Relaxed surfaces of Ti15S28 (P312)

Miller indices refer to the conventional cell with roughly a = 9.0 Å, c = 12.0 Å. A slab's termination, or an adsorbate's site, needn't be the most stable one. Unless it was free, the lattice is the bulk crystal's, which may come from another functional.

A (0001) slab (28 S and 15 Ti atoms), relaxed in r2SCAN+D4:
43
Lattice="9.0317 0 0 -4.5159 7.8217 0 0 0 23.4534" pbc="T T F"
S 7.095 0.365 7.349
S 1.284 1.494 7.349
S 4.516 2.607 7.334
S 5.168 5.962 7.349
S -1.284 3.693 7.373
S 1.96 4.863 7.373
S -0.676 7.088 7.373
Ti 3.208 1.178 8.748
Ti 6.408 2.189 8.748
Ti 0.724 3.402 8.74
Ti 3.932 4.455 8.748
Ti -1.932 5.493 8.74
Ti 1.207 6.748 8.74
Ti 0 0 8.761
S 0 5.214 10.142
S 5.154 0.747 10.173
S -0.667 1.844 10.229
S 2.586 2.985 10.173
S 5.808 4.09 10.173
S 3.252 6.322 10.229
S -2.585 7.477 10.229
Ti 0 0 11.727
S 0.667 1.844 13.224
S -3.252 6.322 13.224
S 2.585 7.477 13.224
S 3.878 0.747 13.28
S 6.446 2.985 13.28
S 3.224 4.09 13.28
S 0 5.214 13.312
Ti 0 0 14.693
Ti 5.824 1.178 14.705
Ti 2.624 2.189 14.705
Ti -0.724 3.402 14.714
Ti 5.1 4.455 14.705
Ti 1.932 5.493 14.714
Ti -1.207 6.748 14.714
S 1.936 0.365 16.104
S 7.748 1.494 16.104
S 4.516 2.607 16.12
S 1.284 3.693 16.08
S -1.96 4.863 16.08
S 3.864 5.962 16.104
S 0.676 7.088 16.08
